Relaxed structures from a DFT study of an adlayer of CN on Si-terminated Mo5Si3(110)

They can include metastable forms and reference structures, such as a clean host or a free molecule. Learned potentials proposed many of the starting structures, and made any amorphous part.

A slab (C14Mo30N14Si24), relaxed in rev-vdW-DF2 with the first 21 atoms held:
82
Lattice="10.0396 0 0 -0.743 10.012 0 0 0 25" pbc="T T F"
Si 9.141 0.834 6
Si 7.344 2.503 6
Si 5.547 4.172 6
Si 3.75 5.84 6
Si 1.953 7.509 6
Si 0.156 9.178 6
Mo 6.842 0.161 7.01
Mo 1.4 1.508 7.01
Mo 3.248 3.498 7.01
Mo 7.846 4.845 7.01
Mo -0.346 6.835 7.01
Mo 4.251 8.183 7.01
Si 4.121 0.834 7.129
Si 0.527 4.172 7.129
Si 6.973 7.509 7.129
Mo 8.93 2.409 8.058
Mo 5.758 2.597 8.058
Mo 5.335 5.746 8.058
Mo 2.164 5.935 8.058
Mo 1.741 9.083 8.058
Mo 8.61 9.272 8.058
Si 0.691 0.869 9.296
Si 0.315 7.515 9.328
Si 7.424 0.894 9.382
Mo 3.194 1.619 9.399
Si 3.901 4.127 9.447
Si 7.155 4.16 9.416
Mo -0.355 4.992 9.416
Si 3.65 7.493 9.361
Mo 6.084 8.338 9.373
Mo 4.25 10.007 9.426
Mo 1.427 3.366 9.47
Mo 7.877 6.7 9.492
Mo 8.624 9.238 10.713
Mo 5.338 5.68 10.844
Mo 2.301 5.945 10.789
Mo 1.744 9.011 10.846
Mo 8.796 2.393 10.881
Mo 5.72 2.619 10.856
Mo 1.378 1.274 11.61
Si 4.007 0.831 11.707
Si 0.468 3.926 11.721
Mo 8.026 4.986 11.705
Mo -0.025 6.863 11.673
Si 6.914 7.554 11.738
Mo 6.976 0.068 11.766
Mo 4.21 8.317 11.765
Mo 2.995 3.633 11.992
N 4.435 2.321 12.614
N 1.337 5.148 12.593
N 5.51 6.898 12.636
Si 9.169 0.698 12.828
N 9.228 3.609 12.867
C 8.018 3.13 12.963
C 2.611 5.474 13.012
Si 2.294 7.49 13.015
Si 0.086 8.987 12.971
C 5.558 2.749 13.199
N 8.465 6.442 13.153
C 1.768 2.227 13.34
C 5.214 5.748 13.282
C 5.088 9.53 13.376
Si 6.384 4.363 13.521
Si 6.948 1.656 13.693
C 8.963 7.45 13.669
N 2.141 3.053 14.12
N 4.195 9.087 14.059
Si 3.807 5.529 14.478
C 0.961 9.53 14.514
C 9.446 1.184 14.588
C 1.466 7.104 14.653
N 7.055 4.516 15.123
N 2.373 0.004 15.339
C 6.762 1.295 15.479
N 4.097 4.159 15.469
N 0.854 6.608 15.521
N 9.657 1.613 15.655
C 3.93 6.83 15.762
C 7.604 4.777 16.145
C 4.16 3.4 16.385
N 6.495 0.998 16.573
N 4.194 7.532 16.653

A slab (C14Mo30N14Si24), relaxed in rev-vdW-DF2 with the first 21 atoms held:
82
Lattice="10.0396 0 0 -0.743 10.012 0 0 0 25" pbc="T T F"
Si 9.141 0.834 6
Si 7.344 2.503 6
Si 5.547 4.172 6
Si 3.75 5.84 6
Si 1.953 7.509 6
Si 0.156 9.178 6
Mo 6.842 0.161 7.01
Mo 1.4 1.508 7.01
Mo 3.248 3.498 7.01
Mo 7.846 4.845 7.01
Mo -0.346 6.835 7.01
Mo 4.251 8.183 7.01
Si 4.121 0.834 7.129
Si 0.527 4.172 7.129
Si 6.973 7.509 7.129
Mo 8.93 2.409 8.058
Mo 5.758 2.597 8.058
Mo 5.335 5.746 8.058
Mo 2.164 5.935 8.058
Mo 1.741 9.083 8.058
Mo 8.61 9.272 8.058
Si 3.616 7.521 9.344
Si 0.222 7.566 9.285
Mo 4.265 10.006 9.338
Si 7.471 0.829 9.37
Mo 3.185 1.637 9.381
Si 3.926 4.151 9.396
Si 7.267 4.199 9.436
Mo 6.08 8.33 9.408
Si 0.727 0.846 9.468
Mo 1.404 3.357 9.521
Mo -0.316 5.038 9.457
Mo 7.87 6.719 9.5
Mo 8.832 2.406 10.74
Mo 5.763 2.655 10.738
Mo 1.674 8.977 10.714
Mo 2.421 5.822 10.751
Mo 5.434 5.831 10.845
Mo 8.58 9.364 10.908
Si 4.094 0.779 11.549
Mo 0.059 6.833 11.584
Mo 6.622 0.216 11.764
Mo 3.324 3.407 11.791
Mo 4.089 8.117 11.771
Si 0.634 3.812 11.927
Mo 7.981 5.323 11.858
Si 6.993 7.77 11.853
Mo 1.412 1.339 12.043
N 8.985 3.688 12.534
N 1.228 5.42 12.585
N 5.662 7.1 12.745
Si 5.526 4.242 12.762
C 9.101 8.206 12.772
C 2.47 4.969 12.937
C 4.714 6.185 12.893
Si 9.048 0.854 12.961
C 8.374 2.567 12.986
N 8.421 7.005 12.956
C 3.033 1.651 13.232
Si 6.618 2.134 13.315
C 4.755 9.584 13.303
Si 2.301 8.227 13.437
Si 0.322 9.372 13.598
C 0.866 2.353 13.835
N 3.945 2.134 13.858
N 6.754 4.87 13.933
N 3.854 8.988 13.918
Si 3.591 5.669 14.382
C 8.658 0.035 14.58
N 0.708 2.94 14.843
C 1.894 6.963 14.79
C 7.389 5.141 14.919
C 6.39 2.091 15.132
N 3.644 4.293 15.413
C 0.528 9.628 15.413
N 7.516 9.452 15.503
N 1.258 6.466 15.65
C 4.464 6.792 15.591
N 6.3 2.1 16.294
C 3.477 3.475 16.263
N 5.067 7.418 16.367
N 0.891 9.815 16.506

A slab (C14Mo30N14Si24), relaxed in rev-vdW-DF2 with the first 21 atoms held:
82
Lattice="10.0396 0 0 -0.743 10.012 0 0 0 25" pbc="T T F"
Si 9.141 0.834 6
Si 7.344 2.503 6
Si 5.547 4.172 6
Si 3.75 5.84 6
Si 1.953 7.509 6
Si 0.156 9.178 6
Mo 6.842 0.161 7.01
Mo 1.4 1.508 7.01
Mo 3.248 3.498 7.01
Mo 7.846 4.845 7.01
Mo -0.346 6.835 7.01
Mo 4.251 8.183 7.01
Si 4.121 0.834 7.129
Si 0.527 4.172 7.129
Si 6.973 7.509 7.129
Mo 8.93 2.409 8.058
Mo 5.758 2.597 8.058
Mo 5.335 5.746 8.058
Mo 2.164 5.935 8.058
Mo 1.741 9.083 8.058
Mo 8.61 9.272 8.058
Mo 5.045 0.006 9.331
Si 0.759 0.83 9.346
Si 7.471 0.837 9.325
Mo 3.228 1.609 9.434
Mo 1.392 3.317 9.418
Si 3.876 4.178 9.37
Si 0.332 7.513 9.357
Si 3.614 7.466 9.384
Si 7.212 4.254 9.452
Mo -0.354 5 9.468
Mo 7.865 6.715 9.476
Mo 6.087 8.318 9.468
Mo 8.71 2.439 10.726
Mo 5.762 2.76 10.81
Mo 2.152 5.799 10.802
Mo 5.34 5.855 10.786
Mo 1.887 8.958 10.819
Mo 8.602 9.321 10.755
Si 4.328 0.804 11.641
Mo 6.871 0.158 11.744
Mo 3.283 3.358 11.68
Si 0.456 3.906 11.719
Mo -0.344 7.01 11.696
Mo 1.205 1.338 11.788
Mo 4.201 8.205 11.759
Mo 7.784 5.241 12.021
N 6.324 6.686 12.481
N 8.958 3.67 12.566
Si 7.356 8.1 12.624
N 1.753 4.425 12.727
Si 0.347 9.159 12.849
C 2.779 5.23 12.854
C 2.743 1.506 12.973
C 5.021 6.476 12.973
Si 1.991 7.096 13.01
Si 9.075 0.888 13.102
C 8.361 2.576 13.057
Si 6.572 2.247 13.189
C 5.248 9.513 13.342
N 3.887 1.589 13.408
Si 4.666 4.664 13.386
N 9.236 5.989 13.55
C 0.957 2.173 13.738
C 0.32 6.307 13.87
N 6.497 4.577 13.961
N 4.468 8.969 14.118
Si 3.915 7.338 14.346
N 7.477 7.946 14.367
C 0.852 9.065 14.629
N 0.951 2.685 14.799
C 9.069 0.476 14.899
C 6.146 1.873 14.937
C 7.234 4.67 14.914
C 4.02 4.115 15.025
C 7.343 7.544 15.478
N 1.439 8.923 15.631
N 5.945 1.528 16.031
N 3.491 3.733 15.992
N 9.017 0.422 16.062
C 4.079 6.948 16.113
N 4.158 6.795 17.264

A slab (C15Mo30N15Si24), relaxed in rev-vdW-DF2 with the first 21 atoms held:
84
Lattice="10.0396 0 0 -0.743 10.012 0 0 0 25" pbc="T T F"
Si 9.141 0.834 6
Si 7.344 2.503 6
Si 5.547 4.172 6
Si 3.75 5.84 6
Si 1.953 7.509 6
Si 0.156 9.178 6
Mo 6.842 0.161 7.01
Mo 1.4 1.508 7.01
Mo 3.248 3.498 7.01
Mo 7.846 4.845 7.01
Mo -0.346 6.835 7.01
Mo 4.251 8.183 7.01
Si 4.121 0.834 7.129
Si 0.527 4.172 7.129
Si 6.973 7.509 7.129
Mo 8.93 2.409 8.058
Mo 5.758 2.597 8.058
Mo 5.335 5.746 8.058
Mo 2.164 5.935 8.058
Mo 1.741 9.083 8.058
Mo 8.61 9.272 8.058
Si 7.136 4.231 9.299
Si 3.82 4.279 9.342
Si 3.553 7.471 9.335
Mo 4.982 0.011 9.41
Si 7.441 0.782 9.405
Si 0.794 0.89 9.405
Mo 3.245 1.755 9.364
Mo 1.414 3.419 9.418
Mo 9.627 4.988 9.378
Si 0.305 7.438 9.429
Mo 6.032 8.297 9.417
Mo 7.85 6.741 9.555
Mo 1.583 9.172 10.736
Mo 8.644 9.239 10.666
Mo 6.008 2.586 10.804
Mo 5.353 5.579 10.848
Mo 8.955 2.164 10.869
Mo 2.229 5.978 10.991
Si 4.076 0.972 11.611
Mo 7.914 4.825 11.602
Mo 4.191 8.117 11.579
Mo 3.68 3.454 11.725
Si 0.422 4.224 11.726
Mo 1.458 1.65 11.816
Mo 6.79 0.083 11.945
Si 6.833 7.705 11.903
Mo -0.135 6.827 11.989
C 2.759 9.184 12.524
N 5.372 6.872 12.642
N 9.16 3.391 12.65
N 1.73 3.518 12.739
C 7.885 3.069 12.806
C 2.402 4.76 12.795
N 3.876 9.895 12.917
Si 9.185 0.426 12.981
N 8.059 6.14 12.992
Si 1.984 7.569 12.997
C 8.115 7.39 13.316
C 5.4 3.102 13.371
C 5.14 5.779 13.379
C 1.74 0.641 13.591
Si 6.747 1.808 13.678
N 4.149 3.255 13.737
Si 6.538 4.607 13.687
N 0.282 5.835 13.821
C 6.243 9.296 13.875
Si 9.402 8.576 14.104
Si 3.626 4.944 14.181
N 0.805 9.821 14.424
C 9.258 1.442 14.546
C 2.638 7.451 14.713
C 0.477 5.244 14.837
N 6.248 8.804 14.945
C 7.251 4.722 15.359
C 6.419 1.705 15.48
N 9.408 1.996 15.565
N 3.193 7.657 15.722
C 9.31 8.033 15.844
C 3.502 4.813 15.989
N 7.655 4.857 16.444
N 5.974 1.696 16.557
N 9.23 7.735 16.967
N 3.534 4.577 17.129

A slab (C15Mo30N15Si24), relaxed in rev-vdW-DF2 with the first 21 atoms held:
84
Lattice="10.0396 0 0 -0.743 10.012 0 0 0 25" pbc="T T F"
Si 9.141 0.834 6
Si 7.344 2.503 6
Si 5.547 4.172 6
Si 3.75 5.84 6
Si 1.953 7.509 6
Si 0.156 9.178 6
Mo 6.842 0.161 7.01
Mo 1.4 1.508 7.01
Mo 3.248 3.498 7.01
Mo 7.846 4.845 7.01
Mo -0.346 6.835 7.01
Mo 4.251 8.183 7.01
Si 4.121 0.834 7.129
Si 0.527 4.172 7.129
Si 6.973 7.509 7.129
Mo 8.93 2.409 8.058
Mo 5.758 2.597 8.058
Mo 5.335 5.746 8.058
Mo 2.164 5.935 8.058
Mo 1.741 9.083 8.058
Mo 8.61 9.272 8.058
Si 7.136 4.203 9.34
Si 0.323 7.461 9.336
Si 7.475 0.815 9.399
Si 0.779 0.887 9.391
Mo 3.235 1.724 9.366
Mo 1.408 3.391 9.424
Si 3.848 4.246 9.37
Mo 9.636 5.023 9.4
Mo 7.825 6.735 9.443
Si 3.536 7.449 9.405
Mo 6.029 8.3 9.406
Mo 5.003 0.017 9.462
Mo 1.647 9.111 10.735
Mo 8.695 9.256 10.697
Mo 5.905 2.516 10.773
Mo 8.814 2.466 10.904
Mo 5.306 5.659 10.871
Mo 2.114 5.883 11.006
Mo 7.914 5.041 11.579
Mo 4.224 8.222 11.625
Si 4.097 0.895 11.691
Mo 3.528 3.382 11.723
Si 0.508 4.123 11.733
Mo -0.316 7.072 11.748
Mo 1.39 1.456 11.819
Mo 6.387 9.999 11.947
Si 6.909 7.497 11.987
N 9.149 3.742 12.735
N 5.305 6.914 12.729
C 2.732 9.108 12.735
Si 9.233 0.941 12.818
N 1.684 3.266 12.827
C 7.901 3.299 12.879
C 2.171 4.604 12.886
Si 1.963 7.45 12.907
N 8.117 6.556 13.032
N 3.745 9.893 13.124
C 5.343 3.069 13.211
C 1.11 0.143 13.34
C 4.987 5.734 13.297
Si 6.737 1.848 13.505
Si 6.406 4.563 13.547
N 4.096 3.168 13.689
C 6.95 9.273 13.731
C 9.148 6.823 13.951
Si 3.541 4.828 14.149
N 0.186 9.45 14.329
C 9.291 1.637 14.563
N -0.281 5.745 14.573
C 2.313 7.272 14.716
N 7.448 8.889 14.772
Si 9.081 8.367 15.05
C 0.404 5.017 15.217
C 6.441 1.575 15.303
C 6.987 4.824 15.276
N 9.463 2.08 15.629
N 2.647 7.503 15.813
C 3.557 4.752 15.971
N 7.298 5.213 16.329
N 6.084 1.336 16.386
C -0.589 8.098 16.795
N 3.691 4.563 17.112
N -0.347 7.895 17.913

A slab (C15Mo30N15Si24), relaxed in rev-vdW-DF2 with the first 21 atoms held:
84
Lattice="10.0396 0 0 -0.743 10.012 0 0 0 25" pbc="T T F"
Si 9.141 0.834 6
Si 7.344 2.503 6
Si 5.547 4.172 6
Si 3.75 5.84 6
Si 1.953 7.509 6
Si 0.156 9.178 6
Mo 6.842 0.161 7.01
Mo 1.4 1.508 7.01
Mo 3.248 3.498 7.01
Mo 7.846 4.845 7.01
Mo -0.346 6.835 7.01
Mo 4.251 8.183 7.01
Si 4.121 0.834 7.129
Si 0.527 4.172 7.129
Si 6.973 7.509 7.129
Mo 8.93 2.409 8.058
Mo 5.758 2.597 8.058
Mo 5.335 5.746 8.058
Mo 2.164 5.935 8.058
Mo 1.741 9.083 8.058
Mo 8.61 9.272 8.058
Si 3.818 4.248 9.338
Si 7.172 4.211 9.336
Si 3.554 7.473 9.324
Mo 5.015 0.028 9.397
Si 7.495 0.786 9.435
Si 0.76 0.885 9.392
Mo 3.235 1.729 9.35
Mo 1.401 3.381 9.433
Mo 9.641 4.993 9.42
Si 0.311 7.452 9.421
Mo 6.034 8.303 9.382
Mo 7.859 6.747 9.493
Mo 1.621 9.168 10.719
Mo 8.666 9.25 10.703
Mo 5.982 2.563 10.771
Mo 5.332 5.551 10.825
Mo 8.909 2.306 10.961
Mo 2.224 5.929 10.978
Mo 4.188 8.101 11.55
Si 4.114 0.927 11.583
Mo 7.934 5.014 11.623
Mo 3.602 3.387 11.709
Mo 1.412 1.578 11.765
Si 0.463 4.229 11.764
Si 6.777 7.548 11.81
Mo 6.111 10.003 11.941
Mo -0.096 6.988 11.982
C 2.793 9.207 12.554
N 9.172 3.606 12.744
N 5.289 6.833 12.652
C 7.919 3.197 12.84
N 1.707 3.375 12.771
C 2.297 4.666 12.796
Si 9.099 0.544 12.935
N 3.948 9.872 12.901
N 7.965 6.642 12.981
Si 2.074 7.551 12.987
C 5.392 3.058 13.271
C 5.064 5.71 13.33
Si 6.783 1.817 13.586
Si 6.484 4.555 13.622
N 4.143 3.197 13.668
N 1.687 0.426 13.797
N 0.254 5.936 13.831
C 8.573 7.411 13.767
Si -0.231 8.884 13.849
C 6.382 9.136 13.828
Si 3.573 4.856 14.153
C 2.301 1.163 14.527
C 9.205 1.433 14.568
C 2.776 7.385 14.684
C 0.423 5.386 14.878
N 6.484 8.626 14.884
C 7.19 4.754 15.293
C 6.399 1.641 15.374
N 9.419 1.964 15.588
C 0.023 8.645 15.648
N 3.407 7.584 15.65
C 3.426 4.693 15.955
N 7.627 5.001 16.345
N 5.945 1.57 16.445
N 0.166 8.518 16.797
N 3.428 4.45 17.094
